Relaxed structures from a DFT study of Al on Ta's site in a stack of amorphous Al2O3 between TaN(001) electrodes with 4.8 more O per nm²

They can include metastable forms and reference structures, such as a clean host or a free molecule. Learned potentials proposed many of the starting structures, and made any amorphous part.

A periodic cell (Al75N65O123Ta64), relaxed in r2SCAN:
327
Lattice="11.2093 0 0 0 11.2093 0 0.498 0.6534 28.3626" pbc="T T T"
N 0.673 0.145 0.065
Ta 2.848 0.584 0.11
N 9.142 1.946 0.119
N 2.336 2.769 0.12
N 6.636 3.669 0.115
N 10.81 4.514 0.1
N 3.898 5.354 0.097
N 5.606 7.952 0.101
Ta 7.824 8.298 0.085
Ta 0.971 9.136 0.122
N 3.119 9.64 0.146
Ta 5.277 10.193 0.123
N 7.426 10.558 0.202
Ta 9.682 11.005 0.202
Ta 4.879 0.953 2.126
N 0.29 2.371 2.117
N 4.559 3.15 2.052
N 1.702 5.017 2.128
N 5.974 5.829 2.05
Ta 1.291 7.227 2.058
Ta 10.057 8.837 2.145
Ta 0.341 0.259 2.169
N 7.054 1.574 2.234
Ta 8.195 6.293 2.165
N 3.546 7.439 2.207
Ta 5.805 7.927 2.238
N 2.643 0.63 2.255
Ta 9.294 1.916 2.31
Ta 2.401 2.895 2.318
Ta 6.567 3.818 2.308
N 8.707 4.091 2.278
Ta 10.857 4.379 2.282
Ta 3.854 5.252 2.287
N 10.392 6.62 2.292
N 7.939 8.502 2.316
Ta 2.956 9.518 2.32
N 5.092 9.957 2.32
N 0.867 9.385 2.419
Ta 7.238 10.566 2.359
N 9.421 10.933 2.434
Ta 11.186 2.286 4.319
Ta 4.257 3.229 4.279
Ta 6.187 5.764 4.306
N 1.335 6.987 4.292
N 0.654 0.143 4.388
Ta 2.678 0.783 4.363
N 8.984 2.039 4.442
N 6.445 3.514 4.446
N 10.794 4.49 4.426
Ta 1.877 4.873 4.369
N 8.322 6.386 4.438
Ta 3.375 7.633 4.441
Ta 7.68 8.412 4.434
N 9.971 8.835 4.446
N 3.195 9.853 4.443
N 4.806 1.074 4.453
Ta 6.931 1.33 4.466
N 4 5.471 4.478
N 5.556 7.926 4.512
Ta 5.396 10.147 4.454
N 7.641 10.504 4.493
N 2.093 2.79 4.602
Ta 8.543 4.227 4.583
Ta 1.015 9.174 4.614
Ta 9.701 11.067 4.631
Ta 10.464 6.696 4.663
N 4.468 3.204 6.481
Ta 0.374 0.201 6.587
N 7.028 1.551 6.588
Ta 9.244 1.747 6.592
N 11.297 2.428 6.606
Ta 6.621 3.806 6.592
Ta 10.808 4.678 6.588
N 1.746 5.027 6.596
N 6.024 5.879 6.606
Ta 1.204 7.149 6.585
Ta 2.967 9.603 6.584
N 5.056 10.207 6.65
Ta 7.229 10.521 6.617
N 2.605 0.626 6.671
N 8.789 3.921 6.718
Ta 3.909 5.21 6.661
Ta 8.191 6.103 6.662
N 3.433 7.45 6.665
N 7.844 8.356 6.722
Ta 10.027 8.887 6.658
Ta 4.817 1.149 6.805
Ta 2.238 2.849 6.819
Ta 5.625 8.071 6.804
N 10.255 6.759 6.896
N 0.877 9.309 6.878
N 9.435 10.885 6.931
N 9.111 1.82 8.723
Ta 6.827 1.465 8.75
Ta 4.31 3.178 8.783
N 6.45 3.644 8.806
N 10.806 4.521 8.751
Ta 1.745 4.767 8.81
N 4.024 5.373 8.787
N 1.328 7.041 8.766
N 9.925 8.894 8.834
N 2.973 9.67 8.774
N 7.348 10.557 8.757
N 0.39 11.407 8.787
Ta 11.31 2.393 8.932
Ta 8.587 4.02 8.88
N 8.15 6.224 8.87
Ta 3.558 7.564 8.926
Ta 5.175 9.928 8.884
Ta 2.463 0.698 8.969
N 4.663 0.934 8.986
Ta 7.677 8.448 9.036
Al 9.584 11.052 9.007
N 2.199 2.743 9.062
Ta 10.427 6.753 9.092
N 5.679 7.759 9.082
Ta 0.861 9.12 9.135
Ta 6.129 5.656 9.394
O 6.613 1.342 10.764
O 11.238 2.306 10.816
O 8.776 3.905 10.752
O 3.354 7.349 10.751
O 9.663 11.127 10.837
O 2.713 0.674 10.896
O 4.212 2.943 10.863
O 1.779 4.864 10.909
O 10.544 6.441 10.94
O 7.945 8.747 10.877
O 0.851 9.247 10.935
O 4.96 10.271 10.92
Al 4.706 1.037 10.974
O 6.146 5.326 11.179
Al 10.629 1.055 11.847
Al 2.883 3.707 11.776
Al 8.874 9.866 11.822
Al 0.651 5.856 11.919
Al 7.696 1.587 12.123
Al 9.604 3.868 12.277
Al 3.28 6.799 12.387
Al 4.271 9.592 12.395
O 9.363 2.112 12.61
O 1.523 7.21 12.72
Al 0.938 9.113 12.717
Al 2.454 0.718 12.764
O 4.413 0.98 12.756
Al 6.7 4.703 12.776
O 10.167 9.193 12.811
O 2.611 9.956 12.812
O 7.911 11.105 12.769
O 2.091 2.61 12.922
O 6.624 2.837 12.871
O 11.181 4.503 12.933
O 3.471 5.069 12.856
O 4.539 7.875 12.934
O 0.566 0.299 12.987
O 8.452 4.845 13.184
O 7.028 6.991 13.223
Al 5.447 1.921 13.854
Al 6.045 8.281 13.889
Al 8.449 6.404 14.009
O 5.189 9.929 13.971
Al 0.769 3.541 14.28
O 5.744 4.862 14.268
Al 3.974 4.543 14.523
O 10.034 7.067 14.451
O 7.888 9.099 14.524
Al 7.913 10.959 14.549
Al 9.949 8.961 14.573
O 0.604 9.26 14.651
O 2.674 0.422 14.764
O 6.634 1.005 14.839
O 4.259 2.743 14.836
Al 0.409 11.454 14.877
O 9.72 11.029 14.961
O 0.768 1.991 15.077
O 2.265 4.116 15.179
Al 3.904 10.38 15.163
Al 2.62 2.147 15.492
O 10.64 4.205 15.552
Al 6.042 5.993 15.593
O 4.006 6.101 15.602
O 7.822 6.232 15.621
Al 10.784 5.961 15.666
O 5.831 7.867 15.661
O 1.261 6.51 15.789
O 3.154 8.856 15.781
Al 1.481 8.307 15.881
Al 7.668 8.75 16.308
O 9.589 8.995 16.464
O 7.64 10.632 16.542
Al 6.324 0.688 16.575
Al 2.55 5.326 16.645
Al 4.245 7.731 16.648
O 4.784 11.015 16.602
O 0.361 11.112 16.683
Al 9.706 10.999 16.897
Al 9.742 3.426 16.951
O 8.13 4.059 17.064
O 9.637 1.677 17.241
O 9.932 6.313 17.167
O 2.536 1.854 17.253
O 3.96 4.238 17.348
O 6.095 5.463 17.276
Al 8.09 5.897 17.475
O 0.841 8.369 17.532
O 6.294 2.033 17.561
O 7.587 7.688 17.688
Al 10.33 7.929 17.713
Al 6.543 3.691 17.824
O 1.536 4.308 17.768
Al 1.54 0.479 17.896
O 3.147 6.824 17.873
O 4.962 8.771 17.996
Al 4.299 10.424 18.274
Al 2.968 3.239 18.426
O 2.6 10.418 18.354
O 10.198 3.872 18.673
Al 4.666 5.339 18.675
O 9.578 10.891 18.754
Al 1.842 7.656 18.864
Al 6.346 8.064 18.878
Al 9.995 1.439 18.987
Al 0.491 4.708 19.06
O 0.555 1.284 19.233
O 8.079 5.483 19.271
O 0.591 6.424 19.338
O 9.876 8.219 19.32
O 5.841 4.123 19.393
O 5.593 6.678 19.567
O 3.317 4.64 19.705
O 7.251 9.304 19.66
O 5.099 11.15 19.67
O 3.088 1.991 19.876
Al 9.005 9.666 20.012
Al 9.02 4.235 20.169
O 9.214 2.295 20.36
O 1.57 8.405 20.443
O 0.942 3.783 20.523
Al 6.598 5.465 20.519
Al 1.447 2.075 20.557
Al 11.038 7.635 20.594
Al 6.449 10.502 20.753
Al 4.372 1.154 21.003
O 8.179 10.967 21.073
O 10.07 5.309 21.262
O 7.605 4.23 21.372
Al 3.668 4.351 21.384
O 10.002 9.019 21.481
Al 8.715 1.267 21.715
O 4.979 5.494 21.71
O 5.923 0.657 21.839
O 7.692 6.832 21.812
O 5.879 9.138 21.858
Al 0.611 4.903 21.97
O 3.536 11.049 21.991
O 4.236 2.784 22.072
O 0.58 6.821 22.079
O 1.383 1.42 22.167
Al 1.755 8.175 22.319
O 10.156 0.595 22.542
O 2.365 4.932 22.53
Al 9.093 6.099 22.582
O 3.532 8.134 22.591
O 1.08 9.838 22.666
Al 10.526 10.063 22.747
Al 6.883 8.002 22.828
Al 4.463 9.719 22.81
O 7.717 2.057 22.948
Al 4.379 6.591 22.939
O 11.158 3.553 22.973
Al 7.446 3.786 23.04
Al 2.11 11.213 23.017
Al 11.191 1.844 23.312
Al 6.506 0.777 23.518
O 8.78 4.73 23.69
Al 4.541 3.033 23.834
O 5.835 7.009 23.827
O 9.808 7.155 23.87
O 5.989 4.115 23.97
O 7.8 8.821 24.058
O 5.611 10.332 24.082
O 1.588 7.825 24.334
O 5.136 1.511 24.423
O 3.881 5.705 24.388
O 3.183 10.302 24.368
O 1.073 0.803 24.538
Al 2.304 4.911 24.515
O 10.34 9.776 24.495
O 9.978 2.302 24.626
O 2.883 3.173 24.558
Al 10.236 4.08 24.55
O 0.489 5.242 24.59
O 7.784 11.423 24.681
Al 11.341 6.936 24.764
Al 5.547 5.547 25.083
Al 9.233 8.415 25.09
Al 7.001 9.925 25.287
Al 4.511 11.295 25.336
Al 2.495 8.928 25.359
Al 8.867 1.309 25.522
Al 2.074 1.993 25.576
Al 11.306 10.771 25.584
O 9.552 4.548 26.209
O 10.565 7.577 26.237
O 5.002 4.19 26.337
O 2.277 5.387 26.33
O 3.3 1.021 26.367
O 6.491 6.356 26.357
O 3.8 8.329 26.351
O 8.2 9.117 26.428
O 1.362 9.861 26.369
O 7.737 2.19 26.497
O 0.86 2.84 26.45
O 5.747 10.653 26.474
O 10.091 11.634 26.474
Ta 9.317 4.635 27.979
Ta 4.913 3.857 28.114
Ta 2.284 5.591 28.108
N 5.388 1.776 28.219
Ta 6.7 6.521 28.185
N 1.751 7.619 28.22
Ta 3.883 8.153 28.235
Ta 7.428 2.123 28.324
Ta 0.545 2.945 28.315
N 8.766 6.736 28.288
Ta 10.768 7.463 28.321
N 10.448 9.547 28.333

A periodic cell (Al75N65O123Ta64), relaxed in r2SCAN:
327
Lattice="11.2093 0 0 0 11.2093 0 0.498 0.6534 28.3626" pbc="T T T"
N 8.266 6.116 0.028
N 5.518 7.912 0.03
N 0.635 0.142 0.116
Ta 2.861 0.572 0.127
N 9.134 1.94 0.1
N 2.342 2.729 0.108
N 6.625 3.643 0.109
N 10.798 4.502 0.064
N 3.877 5.33 0.071
Ta 7.703 8.325 0.095
Ta 0.918 9.125 0.12
N 3.088 9.626 0.145
Ta 5.253 10.145 0.105
N 7.463 10.585 0.051
Ta 9.645 10.958 0.186
N 1.705 4.994 2.044
N 5.944 5.794 2.027
Ta 1.292 7.186 1.998
Ta 4.843 0.909 2.096
N 0.276 2.364 2.09
N 4.54 3.107 2.082
Ta 5.801 7.939 2.148
Ta 0.35 0.251 2.231
Ta 8.113 6.26 2.219
N 10.355 6.611 2.221
N 3.545 7.396 2.173
Ta 10.076 8.85 2.155
Ta 7.26 10.404 2.16
N 2.619 0.604 2.333
N 7.025 1.465 2.263
Ta 9.282 1.868 2.252
Ta 2.413 2.853 2.31
Ta 6.534 3.741 2.313
N 8.689 4.056 2.276
Ta 10.873 4.379 2.28
Ta 3.848 5.22 2.264
Ta 3.007 9.503 2.334
N 7.968 8.39 2.413
N 0.913 9.362 2.404
N 5.123 9.972 2.427
N 9.374 10.914 2.402
N 1.377 6.966 4.246
Ta 11.165 2.289 4.292
Ta 4.255 3.18 4.324
Ta 1.785 4.849 4.265
Ta 6.172 5.693 4.273
N 0.533 0.117 4.443
N 4.871 0.992 4.422
N 9.052 2.011 4.45
N 10.754 4.473 4.428
Ta 3.436 7.593 4.395
N 5.616 7.823 4.411
N 9.938 8.766 4.401
N 7.263 10.514 4.401
N 2.063 2.788 4.545
N 6.426 3.475 4.469
N 3.941 5.388 4.495
N 8.306 6.354 4.46
N 2.958 9.81 4.474
Ta 9.52 10.934 4.545
Ta 2.702 0.757 4.578
Ta 7.051 1.386 4.603
Ta 8.526 4.176 4.582
Ta 10.482 6.659 4.633
Ta 7.754 8.469 4.622
Ta 0.91 9.078 4.6
Ta 5.125 9.968 4.638
N 4.489 3.239 6.533
N 1.774 4.852 6.533
Ta 1.219 7.049 6.541
N 11.277 2.342 6.603
Ta 6.658 3.808 6.61
Ta 10.836 4.667 6.579
N 6.034 5.852 6.592
Ta 8.2 6.084 6.644
N 3.41 7.399 6.626
Ta 3.187 9.578 6.625
Ta 0.253 11.311 6.606
N 2.45 0.427 6.702
Ta 4.586 1.115 6.695
N 6.894 1.525 6.72
Ta 9.164 1.689 6.651
Ta 2.283 2.653 6.713
N 8.828 3.891 6.716
Ta 5.586 8.028 6.665
Ta 9.883 8.989 6.666
Ta 7.539 10.587 6.65
Ta 3.89 5.276 6.774
N 10.242 6.815 6.829
N 7.778 8.341 6.822
N 0.908 9.231 6.793
N 5.343 10.271 6.772
N 9.511 10.942 7.444
Ta 7.09 1.415 8.81
N 9.089 1.938 8.849
Ta 4.245 3.266 8.789
N 6.488 3.669 8.791
N 10.875 4.51 8.761
Ta 1.935 4.851 8.781
N 1.325 7 8.758
N 3.004 9.641 8.817
N 7.263 10.529 8.812
N 0.501 11.404 8.813
Ta 2.537 0.743 8.877
N 4.752 1.031 8.899
Ta 11.16 2.427 8.908
N 2.106 2.766 8.922
Ta 8.643 4.12 8.882
N 8.176 6.281 8.912
Ta 3.558 7.446 8.917
N 10.006 8.805 8.869
Ta 5.079 9.967 8.869
N 4.137 5.397 8.969
Ta 10.333 6.577 9.005
N 5.708 7.848 8.951
Ta 7.739 8.5 9.063
Ta 1.034 9.066 9.053
Al 9.946 10.78 9.213
Ta 6.179 5.651 9.41
O 6.641 1.375 10.769
O 11.265 2.31 10.79
O 4.207 2.992 10.839
O 8.804 4.003 10.765
O 3.39 7.437 10.759
O 2.776 0.743 10.859
Al 4.697 1.098 10.942
O 1.83 4.916 10.896
O 10.556 6.445 10.885
O 7.961 8.773 10.91
O 0.888 9.211 10.862
O 4.969 10.316 10.891
O 9.729 11.116 10.93
O 6.192 5.352 11.197
Al 2.897 3.752 11.779
Al 10.665 1.111 11.881
Al 0.659 5.885 11.873
Al 8.879 9.876 11.891
Al 7.707 1.623 12.15
Al 9.614 3.926 12.287
Al 3.293 6.824 12.377
Al 4.279 9.619 12.369
O 9.377 2.161 12.603
Al 2.478 0.753 12.714
O 4.438 1.021 12.737
O 1.534 7.232 12.695
Al 0.959 9.116 12.66
Al 6.723 4.741 12.802
O 10.205 9.191 12.813
O 2.617 9.988 12.762
O 7.924 11.14 12.787
O 2.106 2.643 12.911
O 6.636 2.873 12.881
O 11.206 4.536 12.918
O 3.505 5.1 12.862
O 4.551 7.904 12.93
O 0.601 0.333 12.983
O 8.471 4.876 13.226
O 7.034 7.009 13.229
Al 5.459 1.946 13.856
Al 6.05 8.308 13.887
Al 8.465 6.449 14.02
O 5.194 9.961 13.953
Al 0.786 3.57 14.275
O 5.763 4.884 14.29
Al 3.991 4.57 14.532
O 10.056 7.096 14.458
O 7.901 9.119 14.508
Al 9.995 8.991 14.581
O 0.641 9.294 14.644
Al 7.929 10.979 14.569
O 2.682 0.434 14.758
O 6.648 1.032 14.841
O 4.27 2.764 14.837
Al 0.475 11.461 14.87
O 9.748 11.035 14.952
O 0.788 2.014 15.067
O 2.28 4.142 15.176
Al 3.921 10.403 15.161
Al 2.632 2.168 15.485
O 10.657 4.227 15.542
Al 6.055 6.027 15.601
O 4.021 6.131 15.607
O 7.835 6.292 15.631
Al 10.804 5.982 15.664
O 5.841 7.901 15.661
O 1.278 6.534 15.785
O 3.173 8.88 15.778
Al 1.5 8.331 15.878
Al 7.687 8.751 16.296
O 9.607 9.01 16.459
O 7.654 10.646 16.527
Al 6.34 0.709 16.578
Al 2.562 5.349 16.646
O 4.8 11.036 16.6
Al 4.254 7.753 16.652
O 0.386 11.132 16.678
Al 9.752 3.445 16.94
Al 9.735 11.019 16.887
O 8.142 4.086 17.046
O 9.649 1.695 17.228
O 2.551 1.874 17.246
O 9.948 6.329 17.165
O 3.97 4.26 17.345
O 6.109 5.487 17.278
Al 8.105 5.92 17.479
O 0.855 8.389 17.528
O 6.318 2.055 17.561
O 7.601 7.71 17.693
Al 10.348 7.944 17.71
Al 6.559 3.716 17.822
O 1.544 4.327 17.763
Al 1.557 0.501 17.898
O 3.155 6.843 17.876
O 4.97 8.789 17.997
Al 4.31 10.443 18.27
Al 2.977 3.258 18.421
O 2.612 10.437 18.352
O 10.204 3.881 18.666
Al 4.674 5.357 18.679
O 9.589 10.91 18.743
Al 1.847 7.671 18.866
Al 6.354 8.081 18.879
Al 10.002 1.459 18.977
Al 0.496 4.723 19.056
O 0.562 1.303 19.224
O 8.088 5.492 19.267
O 0.593 6.439 19.333
O 9.885 8.237 19.312
O 5.849 4.141 19.389
O 5.601 6.695 19.568
O 3.321 4.652 19.701
O 7.258 9.322 19.655
O 5.109 11.171 19.662
O 3.089 2.004 19.867
Al 9.01 9.684 20.002
Al 9.024 4.242 20.165
O 9.222 2.307 20.356
O 1.569 8.417 20.443
O 0.941 3.797 20.518
Al 6.606 5.484 20.523
Al 1.45 2.09 20.553
Al 11.037 7.645 20.593
Al 6.454 10.516 20.748
Al 4.373 1.164 20.998
O 8.184 10.983 21.061
O 10.068 5.321 21.259
O 7.609 4.235 21.367
Al 3.667 4.358 21.38
O 9.993 9.024 21.476
Al 8.72 1.278 21.711
O 4.973 5.505 21.704
O 5.921 0.662 21.838
O 7.676 6.829 21.797
O 5.872 9.144 21.84
Al 0.605 4.908 21.972
O 3.53 11.055 21.976
O 4.235 2.789 22.062
O 0.579 6.83 22.078
O 1.379 1.431 22.161
Al 1.752 8.186 22.32
O 10.153 0.599 22.544
O 2.36 4.929 22.527
Al 9.077 6.096 22.575
O 3.529 8.142 22.584
O 1.071 9.848 22.658
Al 10.516 10.066 22.744
Al 6.874 8.008 22.811
Al 4.458 9.727 22.797
O 7.717 2.057 22.944
Al 4.372 6.6 22.935
O 11.14 3.556 22.965
Al 7.441 3.783 23.032
Al 2.105 11.219 23.006
Al 11.188 1.85 23.312
Al 6.505 0.775 23.517
O 8.768 4.732 23.689
Al 4.536 3.026 23.826
O 5.832 7.013 23.817
O 9.792 7.151 23.862
O 5.98 4.113 23.952
O 7.8 8.833 24.026
O 5.605 10.332 24.068
O 1.582 7.837 24.323
O 5.132 1.508 24.418
O 3.875 5.707 24.381
O 3.172 10.31 24.357
O 1.068 0.804 24.527
O 2.877 3.16 24.543
Al 2.302 4.901 24.507
O 10.332 9.764 24.489
O 9.977 2.305 24.632
Al 10.222 4.085 24.552
O 0.482 5.243 24.574
Al 11.337 6.939 24.733
O 7.782 11.42 24.68
Al 5.545 5.54 25.061
Al 9.213 8.408 25.082
Al 6.991 9.916 25.275
Al 4.503 11.291 25.33
Al 2.489 8.935 25.358
Al 8.86 1.31 25.522
Al 2.078 1.983 25.573
Al 11.302 10.771 25.561
O 9.536 4.568 26.215
O 10.571 7.554 26.228
O 4.998 4.174 26.315
O 2.27 5.324 26.319
O 6.517 6.32 26.33
O 3.795 8.334 26.331
O 3.294 1.01 26.37
O 0.853 2.815 26.445
O 8.163 9.076 26.408
O 1.344 9.867 26.365
O 7.722 2.221 26.465
O 5.738 10.646 26.454
O 10.091 11.621 26.466
Ta 9.29 4.653 27.985
Ta 4.928 3.867 28.093
Ta 2.24 5.503 28.105
N 1.774 7.603 28.124
N 5.388 1.763 28.197
Ta 6.661 6.479 28.16
Ta 3.865 8.134 28.23
Ta 7.414 2.104 28.29
Ta 0.543 2.931 28.306
Ta 10.896 7.44 28.272
N 10.381 9.454 28.357

A periodic cell (Al74N65O123Ta65), relaxed in r2SCAN:
327
Lattice="11.2093 0 0 0 11.2093 0 0.498 0.6534 28.3626" pbc="T T T"
N 8.27 6.113 0.022
N 5.521 7.911 0.017
N 7.464 10.588 0.033
N 0.637 0.138 0.105
Ta 2.865 0.568 0.118
N 9.136 1.933 0.092
N 2.347 2.726 0.102
N 6.628 3.642 0.103
N 10.803 4.501 0.058
N 3.883 5.327 0.066
Ta 7.701 8.322 0.086
Ta 0.921 9.123 0.114
N 3.091 9.624 0.138
Ta 5.255 10.144 0.097
Ta 9.642 10.944 0.177
N 1.709 4.992 2.041
N 5.949 5.791 2.022
Ta 1.296 7.188 2.002
Ta 4.85 0.902 2.086
N 0.287 2.35 2.08
N 4.545 3.1 2.073
Ta 5.805 7.929 2.139
Ta 10.074 8.845 2.133
Ta 7.261 10.403 2.147
Ta 0.351 0.239 2.216
N 7.031 1.464 2.249
Ta 9.289 1.879 2.241
Ta 8.117 6.259 2.21
N 10.36 6.606 2.209
N 3.551 7.39 2.166
N 2.625 0.598 2.321
Ta 2.417 2.85 2.305
Ta 6.537 3.743 2.307
N 8.691 4.059 2.265
Ta 10.876 4.366 2.271
Ta 3.853 5.213 2.259
Ta 3.009 9.495 2.327
N 7.963 8.387 2.411
N 0.91 9.358 2.403
N 5.128 9.961 2.42
N 9.381 10.92 2.399
Ta 11.177 2.295 4.278
Ta 4.255 3.172 4.313
Ta 1.784 4.85 4.259
Ta 6.168 5.693 4.27
N 1.38 6.975 4.253
N 0.524 0.122 4.428
N 4.866 0.985 4.416
N 9.052 2.018 4.409
N 10.753 4.471 4.43
Ta 3.446 7.591 4.382
N 5.646 7.839 4.43
N 9.955 8.762 4.366
N 7.246 10.49 4.36
N 2.069 2.782 4.538
N 6.428 3.468 4.457
N 3.946 5.38 4.491
N 8.301 6.353 4.456
N 2.936 9.794 4.462
Ta 9.504 10.941 4.523
Ta 2.698 0.742 4.564
Ta 7.05 1.365 4.574
Ta 8.526 4.176 4.58
Ta 10.477 6.643 4.624
Ta 7.81 8.475 4.627
Ta 0.901 9.081 4.612
Ta 5.097 9.963 4.635
N 4.483 3.225 6.525
N 1.803 4.832 6.527
Ta 9.139 1.733 6.591
N 11.277 2.341 6.589
Ta 6.654 3.779 6.598
Ta 10.881 4.662 6.588
N 6.022 5.833 6.588
Ta 1.21 7.026 6.557
N 3.402 7.386 6.615
Ta 9.897 8.939 6.619
Ta 3.2 9.559 6.624
Ta 7.482 10.577 6.594
Ta 0.266 11.303 6.579
N 2.446 0.406 6.68
Ta 4.58 1.101 6.702
N 6.869 1.515 6.701
Ta 2.289 2.632 6.701
N 8.846 3.908 6.722
Ta 8.165 6.059 6.652
Ta 5.579 8.009 6.689
Ta 3.896 5.264 6.766
N 10.212 6.786 6.788
N 7.774 8.33 6.839
N 0.929 9.218 6.799
N 5.336 10.256 6.796
N 9.451 10.968 7.248
Ta 7.087 1.439 8.799
N 9.125 1.871 8.831
Ta 4.241 3.259 8.78
N 6.47 3.635 8.794
N 10.865 4.478 8.772
Ta 1.928 4.83 8.777
N 1.337 7.007 8.763
N 3.042 9.629 8.783
N 7.359 10.543 8.797
N 0.498 11.385 8.832
Ta 2.56 0.687 8.859
N 4.745 1.015 8.9
Ta 11.159 2.422 8.909
N 2.109 2.734 8.906
Ta 8.617 4.064 8.885
N 8.148 6.219 8.891
Ta 3.582 7.442 8.91
N 9.968 8.685 8.857
Ta 5.184 9.934 8.906
N 4.095 5.38 8.968
Ta 10.454 6.564 8.959
N 5.684 7.772 8.999
Ta 7.672 8.427 9.06
Ta 0.95 9.157 9.074
Ta 9.806 10.704 9.13
Ta 6.156 5.611 9.421
O 6.659 1.371 10.76
O 11.263 2.297 10.792
O 4.202 2.982 10.838
O 8.782 3.935 10.772
O 3.379 7.443 10.756
O 2.78 0.718 10.852
Al 4.693 1.094 10.936
O 1.82 4.902 10.889
O 10.556 6.422 10.863
O 7.992 8.816 10.887
O 0.874 9.223 10.889
O 4.994 10.303 10.905
O 9.637 11.212 11.056
O 6.179 5.326 11.214
Al 2.889 3.745 11.774
Al 0.654 5.884 11.863
Al 10.67 1.162 11.95
Al 8.824 9.883 11.976
Al 7.731 1.615 12.144
Al 9.603 3.952 12.293
Al 3.279 6.83 12.37
Al 4.268 9.624 12.379
Al 2.476 0.75 12.71
O 4.435 1.011 12.734
O 9.381 2.196 12.67
O 1.52 7.232 12.696
Al 0.948 9.117 12.686
Al 6.715 4.666 12.786
O 10.191 9.212 12.838
O 2.607 9.992 12.772
O 7.869 11.155 12.847
O 2.103 2.634 12.905
O 6.638 2.839 12.89
O 11.199 4.546 12.925
O 3.485 5.103 12.852
O 4.522 7.91 12.949
O 0.605 0.341 13.007
O 8.444 4.913 13.196
O 7.074 7.146 13.201
Al 5.454 1.921 13.865
Al 6.012 8.324 13.906
Al 8.441 6.484 14.005
O 5.179 9.971 13.969
Al 0.771 3.585 14.292
O 5.757 4.919 14.253
Al 3.986 4.581 14.515
O 10.039 7.113 14.469
Al 9.978 9.006 14.608
O 7.945 9.166 14.567
Al 7.936 11.018 14.625
O 0.634 9.297 14.659
O 2.683 0.443 14.771
O 4.272 2.778 14.825
O 6.634 1.049 14.891
Al 0.482 11.474 14.891
O 9.757 11.073 14.984
O 0.79 2.028 15.079
O 2.279 4.147 15.174
Al 3.913 10.411 15.182
Al 2.634 2.181 15.486
O 10.65 4.237 15.548
Al 6.048 6.025 15.602
O 4.017 6.126 15.607
O 7.823 6.259 15.613
Al 10.789 5.994 15.662
O 5.831 7.897 15.665
O 1.27 6.536 15.79
O 3.169 8.884 15.792
Al 1.497 8.332 15.886
Al 7.709 8.808 16.337
O 9.623 9.04 16.499
Al 6.327 0.725 16.621
Al 2.561 5.349 16.646
O 7.655 10.678 16.577
O 4.794 11.041 16.62
Al 4.255 7.755 16.658
O 0.405 11.142 16.695
Al 9.762 11.033 16.914
Al 9.754 3.452 16.952
O 8.14 4.081 17.056
O 9.663 1.704 17.248
O 2.562 1.881 17.249
O 9.938 6.34 17.164
O 6.106 5.49 17.281
O 3.969 4.267 17.35
Al 8.099 5.923 17.466
O 0.863 8.391 17.539
O 6.302 2.067 17.607
O 7.597 7.714 17.685
Al 10.358 7.944 17.726
Al 6.561 3.728 17.845
O 1.543 4.327 17.764
Al 1.572 0.514 17.912
O 3.16 6.843 17.881
O 4.971 8.792 18.004
Al 4.309 10.44 18.285
Al 2.982 3.263 18.425
O 2.613 10.442 18.376
O 10.207 3.895 18.674
Al 4.667 5.37 18.683
O 9.611 10.921 18.767
Al 1.853 7.674 18.874
Al 6.359 8.086 18.882
Al 10.015 1.471 18.995
Al 0.503 4.728 19.061
O 0.574 1.319 19.234
O 8.082 5.496 19.262
O 0.593 6.444 19.332
O 9.883 8.236 19.323
O 5.839 4.156 19.405
O 5.6 6.705 19.572
O 7.267 9.332 19.65
O 3.315 4.664 19.706
O 5.116 11.176 19.666
O 3.098 2.013 19.871
Al 9.019 9.689 20.012
Al 9.026 4.255 20.166
O 9.228 2.318 20.366
O 1.573 8.418 20.449
O 0.945 3.806 20.525
Al 6.603 5.492 20.528
Al 1.46 2.103 20.562
Al 11.039 7.644 20.601
Al 6.461 10.523 20.748
Al 4.381 1.172 21
O 8.188 10.986 21.07
O 10.071 5.335 21.258
O 7.612 4.245 21.368
Al 3.672 4.365 21.382
O 9.999 9.027 21.483
Al 8.725 1.283 21.716
O 4.976 5.513 21.708
O 5.929 0.671 21.837
O 7.676 6.834 21.794
O 5.875 9.149 21.833
Al 0.609 4.915 21.978
O 3.536 11.063 21.976
O 4.24 2.795 22.064
O 0.586 6.832 22.083
O 1.388 1.439 22.166
Al 1.756 8.191 22.322
O 10.161 0.604 22.545
O 2.365 4.933 22.53
Al 9.075 6.1 22.574
O 3.533 8.148 22.583
O 1.077 9.854 22.659
Al 10.523 10.072 22.746
Al 6.875 8.014 22.808
Al 4.463 9.732 22.792
O 7.722 2.063 22.947
Al 4.374 6.607 22.938
O 11.139 3.56 22.962
Al 7.445 3.788 23.032
Al 2.112 11.224 23.008
Al 11.194 1.854 23.314
Al 6.51 0.781 23.516
O 8.77 4.737 23.689
Al 4.541 3.031 23.828
O 5.835 7.022 23.818
O 9.795 7.154 23.858
O 5.983 4.119 23.95
O 7.807 8.84 24.016
O 5.611 10.336 24.061
O 1.587 7.84 24.32
O 5.137 1.512 24.417
O 3.878 5.713 24.383
O 3.179 10.311 24.355
O 1.073 0.805 24.527
O 2.882 3.164 24.543
Al 2.306 4.904 24.508
O 10.338 9.764 24.489
O 9.981 2.309 24.631
Al 10.225 4.088 24.55
O 0.486 5.247 24.568
Al 11.341 6.941 24.726
O 7.787 11.423 24.677
Al 5.549 5.544 25.06
Al 9.216 8.41 25.076
Al 6.995 9.918 25.268
Al 4.508 11.294 25.325
Al 2.495 8.936 25.355
Al 8.863 1.314 25.519
Al 2.082 1.986 25.571
Al 11.309 10.772 25.56
O 9.542 4.57 26.211
O 10.575 7.554 26.222
O 5 4.174 26.309
O 2.27 5.327 26.317
O 6.523 6.32 26.325
O 3.797 8.327 26.33
O 3.297 1.01 26.364
O 0.855 2.819 26.44
O 8.162 9.073 26.399
O 1.351 9.865 26.36
O 5.741 10.645 26.447
O 7.723 2.228 26.454
O 10.096 11.623 26.46
Ta 9.297 4.647 27.982
Ta 4.928 3.864 28.088
Ta 2.24 5.5 28.104
N 1.778 7.598 28.135
N 5.389 1.761 28.187
Ta 6.666 6.476 28.155
Ta 3.881 8.132 28.226
Ta 7.415 2.104 28.28
Ta 0.546 2.936 28.301
Ta 10.891 7.449 28.263
N 10.381 9.454 28.33
